Relaxed surfaces of Bi2Se3 (R-3m)

Miller indices refer to the conventional cell with roughly a = 4.2 Å, c = 29.1 Å. A slab's termination, or an adsorbate's site, needn't be the most stable one. Unless it was free, the lattice is the bulk crystal's, which may come from another functional.

A (0001) slab (4 Bi and 6 Se atoms), relaxed in r2SCAN+rVV10:
10
Lattice="4.1437 0 0 -2.0719 3.5886 0 0 0 31.2154" pbc="T T F"
Se 0 0 7.234
Bi 2.072 1.196 8.783
Se 0 2.392 10.72
Bi 0 0 12.65
Se 2.072 1.196 14.209
Se 0 2.392 17.006
Bi 0 0 18.565
Se 2.072 1.196 20.496
Bi 0 2.392 22.433
Se 0 0 23.982

A (0 2 -2 13) slab (16 Bi and 24 Se atoms), relaxed in r2SCAN+rVV10:
40
Lattice="4.1437 0 0 2.0719 24.9907 0 0 0 24.8861" pbc="T T F"
Se 2.072 11.688 7.431
Bi 4.144 13.79 7.537
Se 2.072 15.885 7.491
Bi 4.144 18.504 7.75
Se 2.072 20.267 7.811
Se 4.144 23.17 8.705
Bi 4.144 0.267 8.821
Se 2.072 2.374 8.804
Bi 4.144 4.989 9.058
Se 2.072 6.75 9.17
Bi 2.072 11.297 10.101
Se 4.144 9.425 10.208
Se 4.144 13.746 10.259
Bi 2.072 16.059 10.38
Se 4.144 18.015 10.476
Bi 4.144 22.763 11.382
Se 4.144 0.201 11.542
Se 2.072 20.882 11.528
Bi 2.072 2.543 11.675
Se 4.144 4.488 11.776
Se 2.072 7.318 13.11
Bi 4.144 9.264 13.211
Se 2.072 11.605 13.344
Se 2.072 15.915 13.358
Bi 4.144 14.035 13.504
Se 4.144 18.783 14.41
Bi 2.072 20.738 14.506
Se 4.144 23.052 14.627
Se 2.072 2.382 14.678
Bi 4.144 0.509 14.785
Se 4.144 5.057 15.716
Bi 2.072 6.818 15.828
Se 4.144 9.433 16.082
Bi 2.072 11.54 16.065
Se 4.144 13.627 16.181
Se 2.072 16.53 17.075
Bi 4.144 18.293 17.137
Bi 4.144 23.007 17.349
Se 2.072 20.913 17.396
Se 4.144 0.118 17.455

A (10-14) slab (10 Bi and 15 Se atoms), relaxed in r2SCAN+rVV10:
25
Lattice="4.1437 0 0 0 10.8891 0 0 0 34.7168" pbc="T T F"
Se 0 10.216 7.242
Bi 2.072 9.249 8.697
Se 2.072 0.521 10.437
Se 0 7.792 10.917
Bi 0 10.416 12.096
Bi 2.072 6.789 12.773
Se 0 2.063 13.665
Se 2.072 9.195 14.108
Se 0 5.767 14.571
Bi 2.072 1.286 15.423
Bi 0 8.044 16.119
Se 2.072 3.703 16.825
Se 0 0 17.358
Se 2.072 7.187 17.892
Bi 0 2.845 18.598
Bi 2.072 9.603 19.294
Se 0 5.122 20.146
Se 2.072 1.694 20.608
Se 0 8.826 21.051
Bi 2.072 4.1 21.944
Bi 0 0.474 22.62
Se 0 3.097 23.8
Se 2.072 10.368 24.279
Bi 2.072 1.64 26.02
Se 0 0.673 27.475

A (21-31) slab (16 Bi and 24 Se atoms), relaxed in r2SCAN+rVV10:
40
Lattice="10.0699 0 0 -2.5577 10.6608 0 0 0 26.0729" pbc="T T F"
Se 2.315 5.445 7.3
Bi 1.34 2.967 7.875
Se 7.511 10.656 8.264
Se 1.449 9.248 8.492
Bi 0.735 6.706 9.035
Bi 6.225 7.748 9.083
Se -0.725 3.782 9.415
Se 5.364 5.214 9.515
Se 3.114 2.369 9.866
Bi 8.3 1.111 10.05
Bi -0.421 10.336 10.147
Se 4.514 9.065 10.764
Se -1.811 7.655 10.889
Se 2.296 6.231 11.324
Bi 6.921 4.831 11.641
Bi 1.358 3.578 11.837
Se 6.129 2.242 12.118
Se -0.137 0.859 12.221
Se 1.368 10.011 12.568
Bi 6.17 8.66 12.934
Bi 0.49 7.433 13.139
Se 5.292 6.083 13.505
Se -0.716 4.573 13.852
Se 3.088 3.19 13.955
Bi 7.859 1.855 14.236
Bi 2.297 0.602 14.432
Se 4.364 9.862 14.749
Se -1.6 8.439 15.184
Se 2.146 7.029 15.309
Bi 7.08 5.757 15.926
Bi 0.917 4.322 16.023
Se 6.103 3.064 16.207
Se 3.854 0.218 16.558
Se -0.127 1.651 16.658
Bi 0.434 8.346 16.99
Bi 5.925 9.388 17.038
Se 5.21 6.845 17.581
Se -0.851 5.437 17.809
Bi 7.878 2.465 18.198
Se 4.345 10.648 18.773

A (10-11) slab (10 Bi and 15 Se atoms), relaxed in r2SCAN+rVV10:
25
Lattice="4.1437 0 0 -2.0719 9.8544 0 0 0 34.3041" pbc="T T F"
Se 0 3.673 7.407
Bi 2.072 2.254 8.439
Se 0 0.144 10.037
Se 2.072 3.719 10.786
Bi 0 8.42 11.439
Bi 0 2.226 12.034
Se 2.072 6.856 12.801
Se 2.072 0.39 13.5
Se 0 4.053 14.373
Bi 2.072 8.485 15.019
Bi 2.072 2.719 15.757
Se 0 7.084 16.397
Se 0 0.871 17.152
Se 2.072 4.513 17.907
Bi 0 8.878 18.547
Bi 0 3.112 19.285
Se 2.072 7.544 19.931
Se 2.072 1.352 20.804
Se 0 4.74 21.503
Bi 2.072 9.37 22.27
Bi 2.072 3.177 22.865
Se 0 7.878 23.519
Se 0 1.599 24.267
Bi 0 9.343 25.865
Se 2.072 7.924 26.898

A (1 2 -3 17) slab (20 Bi and 30 Se atoms), relaxed in r2SCAN+rVV10:
50
Lattice="10.9633 0 0 3.9155 12.44 0 0 0 26.9453" pbc="T T F"
Se 11.002 4.739 7.376
Bi 8.827 6.25 8.023
Se 7.114 4.19 8.291
Se 6.325 8.227 8.669
Bi 4.895 5.928 9.054
Se 3.181 3.157 9.404
Bi 3.709 10.021 9.633
Se 2.462 7.602 9.677
Bi 11.836 4.585 9.895
Se 12.48 11.523 10.166
Se 10.245 2.337 10.496
Bi 10.855 9.445 10.608
Se 9.382 6.494 10.678
Bi 7.83 3.855 11.108
Se 8.579 10.786 11.124
Bi 7.097 8.527 11.419
Se 6.268 1.53 11.533
Se 5.468 5.697 11.714
Bi 3.875 2.974 12.032
Se 4.67 9.897 12.186
Se 2.318 0.723 12.584
Bi 3.087 7.53 12.636
Se 1.624 4.906 13.018
Bi 11.024 2.219 13.155
Se 11.705 9.031 13.243
Se 13.354 12.366 13.703
Bi 10.12 6.739 13.79
Se 8.556 4.052 13.927
Bi 7.093 1.427 14.309
Se 7.862 8.234 14.362
Se 9.426 11.501 14.759
Bi 6.306 5.984 14.914
Se 4.712 3.261 15.232
Se 3.912 7.428 15.412
Bi 3.083 0.43 15.526
Bi 2.351 5.102 15.838
Se 5.517 10.611 15.822
Se 0.798 2.464 16.267
Bi 14.204 11.953 16.337
Se 10.899 6.621 16.449
Se 12.579 9.875 16.779
Bi 9.308 4.373 17.05
Se 7.719 1.356 17.268
Bi 10.386 11.377 17.312
Se 6.999 5.8 17.542
Bi 5.285 3.029 17.891
Se 3.855 0.73 18.276
Se 3.066 4.768 18.654
Bi 1.353 2.708 18.922
Se 10.141 4.219 19.569

A (12-32) slab (16 Bi and 24 Se atoms), relaxed in r2SCAN+rVV10:
40
Lattice="10.9633 0 0 -4.6986 9.8233 0 0 0 25.0731" pbc="T T F"
Se -1.601 3.38 7.303
Bi 0.581 1.776 7.67
Se -1.551 9.587 7.796
Bi 0.956 7.583 8.331
Se 5.464 3.255 8.497
Se 3.226 6.118 8.496
Bi 7.755 1.893 8.833
Se 5.562 9.575 8.915
Bi -3.051 7.891 9.363
Se -0.704 5.981 9.812
Bi 3.957 1.497 9.933
Se 1.542 3.062 9.876
Se 1.534 9.249 10.4
Bi 3.968 7.184 10.836
Se 6.301 5.776 11.163
Se 8.578 2.974 11.288
Bi -0.014 1.366 11.598
Se -2.412 9.114 11.717
Bi 0.077 7.168 12.164
Se 2.379 5.644 12.489
Se 4.669 2.806 12.584
Bi 6.971 1.282 12.909
Se 4.761 9.159 13.356
Bi 7.062 7.084 13.475
Se -1.53 5.476 13.785
Se 0.747 2.674 13.91
Bi 3.08 1.265 14.237
Se 0.815 9.024 14.673
Bi 3.091 6.953 15.14
Se 5.506 5.388 15.197
Se 7.752 2.469 15.261
Bi 10.099 0.559 15.71
Bi -0.707 6.557 16.24
Se -3.212 8.698 16.158
Se 3.822 2.332 16.577
Se 1.584 5.195 16.576
Bi 6.092 0.867 16.742
Se 3.9 8.686 17.278
Bi 6.467 6.673 17.403
Se -2.314 5.07 17.77

A (01-18) slab (12 Bi and 18 Se atoms), relaxed in r2SCAN+rVV10:
30
Lattice="4.1437 0 0 0 13.6841 0 0 0 28.7425" pbc="T T F"
Se 0 4.462 7.298
Bi 2.072 6.488 7.668
Se 0 8.598 7.928
Bi 2.072 11.121 8.466
Se 0 12.874 8.71
Se 2.072 1.857 9.794
Bi 0 3.771 9.957
Se 2.072 6.112 10.374
Bi 0 8.409 10.796
Se 2.072 10.333 11.126
Se 0 13.121 12.41
Bi 2.072 1.43 12.65
Se 0 3.619 13.076
Bi 2.072 5.916 13.626
Se 0 7.813 13.752
Se 2.072 10.653 14.991
Bi 0 12.551 15.116
Se 2.072 1.163 15.667
Bi 0 3.353 16.093
Se 2.072 5.345 16.332
Se 0 8.133 17.617
Bi 2.072 10.057 17.946
Se 0 12.354 18.368
Bi 2.072 1.011 18.786
Se 0 2.925 18.949
Se 2.072 5.592 20.032
Bi 0 7.345 20.277
Se 2.072 9.868 20.814
Bi 0 11.979 21.074
Se 2.072 0.32 21.444

A (01-12) slab (10 Bi and 15 Se atoms), relaxed in r2SCAN+rVV10:
25
Lattice="4.1437 0 0 0 10.0699 0 0 0 31.3943" pbc="T T F"
Se 0 2.358 7.234
Bi 2.072 0.731 7.924
Se 0 8.319 8.728
Bi 2.072 6.351 9.555
Se 0 4.442 10.323
Se 2.072 1.387 10.625
Bi 0 9.626 11.299
Se 2.072 7.418 12.085
Bi 0 5.254 12.95
Se 2.072 3.471 13.776
Se 0 0.498 14.13
Bi 2.072 8.86 14.997
Se 0 6.66 15.697
Bi 2.072 4.459 16.398
Se 0 2.752 17.264
Se 2.072 9.848 17.618
Bi 0 8.066 18.444
Se 2.072 5.902 19.309
Bi 0 3.694 20.095
Se 2.072 1.862 20.769
Se 0 8.878 21.072
Bi 2.072 6.968 21.839
Se 0 5 22.667
Bi 2.072 2.519 23.471
Se 0 0.892 24.16

A (1 2 -3 14) slab (20 Bi and 30 Se atoms), relaxed in r2SCAN+rVV10:
50
Lattice="10.9633 0 0 0 11.6509 0 0 0 26.979" pbc="T T F"
Se 0.032 5.056 7.387
Bi 8.817 6.624 7.889
Se 6.32 8.659 8.32
Se 7.113 4.595 8.369
Bi 4.891 6.414 8.947
Bi 3.702 10.531 9.146
Se 2.461 8.128 9.43
Se 1.513 0.419 9.511
Se 3.211 3.707 9.562
Bi 0.867 5.137 9.907
Bi 10.858 10.052 10.174
Se 9.387 7.119 10.508
Se 8.582 11.434 10.535
Se 10.226 2.968 10.733
Bi 7.101 9.205 11.042
Bi 7.839 4.55 11.199
Se 5.463 6.448 11.622
Se 4.679 10.652 11.701
Se 6.263 2.274 11.83
Bi 3.882 3.767 12.21
Bi 3.085 8.345 12.377
Se 0.739 9.906 12.846
Se 2.339 1.576 13.013
Se 1.616 5.775 12.987
Bi 0.055 3.102 13.393
Bi 10.125 7.672 13.586
Se 8.565 5 13.992
Se 7.841 9.198 13.966
Se 9.441 0.869 14.133
Bi 7.095 2.43 14.603
Bi 6.299 7.008 14.769
Se 3.917 8.501 15.149
Se 5.502 0.123 15.278
Se 4.717 4.327 15.357
Bi 2.342 6.225 15.78
Bi 3.079 1.57 15.937
Se 10.918 7.807 16.246
Se 1.598 10.991 16.444
Se 0.793 3.656 16.471
Bi 10.285 0.723 16.805
Bi 9.314 5.638 17.072
Se 6.97 7.068 17.417
Se 7.719 2.647 17.549
Se 8.667 10.356 17.468
Bi 6.478 0.243 17.833
Bi 5.289 4.361 18.032
Se 3.067 6.18 18.61
Se 3.86 2.116 18.659
Bi 1.364 4.151 19.09
Se 10.149 5.719 19.592
